Relaxed structures: Pm-3m ThTe(110) on F-43m AlP(110)

2 cells of ThTe(110) on 2 of AlP(110), with [1-1-1] along [1-1-2]; the film is strained by +0.3% and +0.3% in the plane and −0.2% along its normal. The learned potential PET-MAD placed the film on the substrate, for up to three pairs of terminations. DFT then relaxed up to 6 Å on each side of the interface, with the rest of the substrate held and the rest of the film rigid, and the same atoms of each slab alone.

The interface (20 Al, 20 P, 10 Te and 10 Th atoms), relaxed in r2SCAN+rVV10:
60
Lattice="3.8633 5.4636 0 -3.8633 5.4636 0 0 0 44.8" pbc="T T F"
P -0.005 1.223 6.857
P -0.005 6.686 6.857
Al -1.936 7.79 7.464
Al 1.927 7.79 7.464
Al -0.001 0.003 8.879
Al -0.001 5.466 8.879
P -1.934 4.099 8.974
P 1.93 4.099 8.974
P 0 1.342 10.872
P 0 6.806 10.872
Al -1.93 8.181 10.911
Al 1.933 8.181 10.911
Al 0 0 12.819
P -1.932 4.098 12.819
P 1.932 4.098 12.819
Al 0 5.464 12.819
P 0 1.366 14.75
Al -1.932 2.732 14.75
Al 1.932 2.732 14.75
P 0 6.83 14.75
Al 0 0 16.682
P -1.932 4.098 16.682
P 1.932 4.098 16.682
Al 0 5.464 16.682
P 0 1.366 18.614
Al -1.932 2.732 18.614
Al 1.932 2.732 18.614
P 0 6.83 18.614
P -1.931 4.107 20.538
P 1.932 4.107 20.538
Al 0 0.009 20.553
Al 0 5.472 20.553
P 0 1.386 22.504
Al -1.931 2.737 22.454
Al 1.932 2.737 22.454
P 0 6.849 22.504
P -1.931 4.072 24.378
P 1.933 4.072 24.378
Al 0.001 5.402 24.365
Al 0.001 10.866 24.365
Te 0.003 1.017 26.934
Te 0.003 6.481 26.934
Th -1.929 3.709 27.189
Th 1.934 3.708 27.189
Th -1.928 6.414 29.739
Th 1.935 6.414 29.739
Te 0.003 3.682 29.784
Te 0.003 9.146 29.784
Te 0.003 0.947 32.466
Th -1.928 3.679 32.466
Th 1.935 3.679 32.466
Te 0.003 6.411 32.466
Te -0.003 3.68 35.138
Te -0.003 9.144 35.138
Th -1.934 6.414 35.195
Th 1.93 6.414 35.195
Th -1.942 3.687 37.666
Th 1.921 3.687 37.666
Te -0.007 0.954 38.003
Te -0.007 6.417 38.003

The strained slab of Pm-3m ThTe(110) alone (10 Te and 10 Th atoms), relaxed in r2SCAN+rVV10:
20
Lattice="3.8633 5.4636 0 -3.8633 5.4636 0 0 0 25.6" pbc="T T F"
Te 0.008 0.991 7.275
Te 0.008 6.455 7.275
Th -1.923 3.724 7.551
Th 1.941 3.724 7.551
Th -1.923 6.455 10.039
Th 1.94 6.455 10.039
Te 0.009 3.723 10.096
Te 0.009 9.186 10.096
Te 0.011 0.99 12.8
Th -1.921 3.722 12.8
Th 1.943 3.722 12.8
Te 0.011 6.453 12.8
Te 0.005 3.723 15.472
Th -1.926 6.457 15.529
Th 1.937 6.457 15.529
Te 0.005 9.186 15.472
Th -1.934 3.73 18
Th 1.929 3.73 18
Te 0.001 0.997 18.337
Te 0.001 6.46 18.337
